Relaxed structures from a DFT study of the aqueous cleavage of the Si-N bond of Si(OH)3-NHSiH3 (a cluster model of silicon nitride) by water (helped by ethylenediamine); 3 further explicit waters

They can include metastable forms and fragments. Learned potentials proposed many of the starting structures.

The reactants' complex (2 C, 23 H, 3 N, 7 O and 2 Si atoms, singlet), relaxed in B3LYP-D4 in a continuum of water:
37
pbc="F F F"
O -1.26 0.97 0.215
Si 0.223 1.523 0.728
O 0.034 1.96 2.315
O 1.345 0.392 0.537
N 0.527 2.958 -0.181
Si -0.517 3.767 -1.292
O -1.944 -1.21 1.737
N 0.304 -2.052 0.086
C 0.107 -2.482 -1.327
C -1.11 -1.854 -1.986
N -1.023 -0.39 -2.086
O 2.62 0.424 -1.802
O -0.211 -0.389 3.805
O 2.287 -0.822 2.684
H -1.197 0.455 -0.667
H -0.064 1.203 2.941
H 0.709 -1.065 0.187
H 1.465 3.353 -0.103
H -1.799 4.182 -0.663
H 0.186 4.98 -1.783
H -0.873 2.929 -2.47
H -1.88 -0.373 1.213
H -2.888 -1.405 1.823
H -0.581 -2.064 0.627
H 0.959 -2.681 0.562
H -0.011 -3.573 -1.332
H 1.028 -2.233 -1.875
H -2.014 -2.109 -1.41
H -1.21 -2.332 -2.976
H -1.797 -0.042 -2.654
H -0.168 -0.117 -2.577
H 2.293 1.209 -2.264
H 2.139 0.434 -0.923
H -0.857 -0.786 3.18
H 0.672 -0.692 3.486
H 2.524 -1.717 2.4
H 1.983 -0.351 1.848

The products' complex (2 C, 23 H, 3 N, 7 O and 2 Si atoms, singlet), relaxed in B3LYP-D4 in a continuum of water:
37
pbc="F F F"
O 1.253 1.961 -1.978
Si 1.475 0.329 -1.926
O 2.063 -0.144 -3.408
O 2.476 -0.172 -0.797
N -0.53 -2.863 -0.993
Si -2.147 -2.931 -0.353
O -0.154 -1.782 2.384
N -0.999 3.001 -0.808
C -1.146 3.065 0.654
C -1.473 1.714 1.27
N -0.425 0.698 1.002
O 2.344 1.369 1.327
O 1.919 -2.24 0.687
O -0.073 -0.244 -1.717
H 0.425 2.313 -1.52
H 1.559 0.146 -4.183
H 2.155 -1.444 0.101
H 0.249 -2.893 -0.325
H -3.058 -3.144 -1.504
H -2.467 -1.639 0.299
H -2.373 -4.017 0.64
H 0.18 -1.642 3.282
H 0.651 -1.974 1.836
H -1.849 2.617 -1.23
H -0.911 3.95 -1.178
H -0.203 3.445 1.081
H -1.946 3.76 0.965
H -2.424 1.32 0.882
H -1.566 1.824 2.359
H -0.54 -0.165 1.575
H 0.534 1.053 1.219
H 2.483 0.774 0.522
H 2.722 0.882 2.074
H 2.758 -2.58 1.03
H -0.425 0.39 0.009
H -0.207 -1.218 -1.53
H -0.331 -3.522 -1.748

An intermediate (2 C, 23 H, 3 N, 7 O and 2 Si atoms, singlet), relaxed in B3LYP-D4 in a continuum of water:
37
pbc="F F F"
O 0.702 0.356 1.431
Si -0.009 -1.266 1.049
O -1.448 -0.578 0.493
O 0.01 -1.734 2.683
N 1.4 -1.52 0.011
Si 2.98 -0.877 0.308
O -0.595 -2.876 0.581
N 0.723 2.008 -0.755
C -0.198 3.174 -0.808
C -1.663 2.776 -0.795
N -2.046 2.1 0.45
O 0.975 -4.912 1.369
O -2.183 -0.947 -2.064
O 0.496 -0.271 -2.486
H 0.272 0.833 2.154
H -1.545 0.417 0.555
H 0.379 -1.067 3.278
H 1.426 -2.452 -0.402
H 3.939 -1.722 -0.458
H 3.147 0.515 -0.179
H 3.403 -0.911 1.732
H -1.503 -3.04 0.87
H 1.697 2.317 -0.839
H 0.66 1.45 0.145
H 0.556 1.324 -1.527
H 0.023 3.733 -1.727
H 0.039 3.819 0.052
H -2.244 3.699 -0.971
H -1.872 2.098 -1.639
H -3.058 1.957 0.465
H -1.835 2.695 1.255
H 0.387 -4.154 1.098
H 1.356 -4.634 2.214
H -2.779 -0.209 -2.262
H -1.972 -0.852 -1.094
H -0.463 -0.492 -2.486
H 0.841 -0.756 -1.699

An intermediate (2 C, 23 H, 3 N, 7 O and 2 Si atoms, singlet), relaxed in B3LYP-D4 in a continuum of water:
37
pbc="F F F"
O 0.048 -0.998 2.078
Si 1.238 -0.787 0.852
O 0.407 -1.409 -0.446
O 1.325 0.894 0.927
N 2.829 -0.563 -0.473
Si 4.189 0.471 0.061
O 0.37 -0.004 -2.834
N -2.216 -2.027 -0.184
C -3.177 -1.077 0.404
C -3.359 0.168 -0.455
N -2.149 1.003 -0.515
O -1.13 1.645 1.89
O 0.994 2.347 -1.397
O 2.336 -1.789 1.634
H -0.597 -0.277 2.167
H -0.576 -1.616 -0.292
H 0.569 1.301 1.412
H 3.148 -1.514 -0.688
H 5.436 -0.03 -0.565
H 4.316 0.411 1.53
H 3.915 1.847 -0.399
H 0.357 -0.585 -2.038
H 0.576 0.877 -2.455
H -2.551 -2.335 -1.101
H -2.175 -2.871 0.392
H -4.171 -1.539 0.543
H -2.809 -0.79 1.401
H -3.699 -0.137 -1.463
H -4.167 0.771 -0.014
H -2.334 1.837 -1.075
H -1.399 0.508 -1.001
H -1.416 2.524 2.179
H -1.57 1.473 0.983
H 1.852 2.732 -1.628
H 2.443 -0.205 -1.353
H 1.99 -2.113 2.478
H 1.157 1.856 -0.555
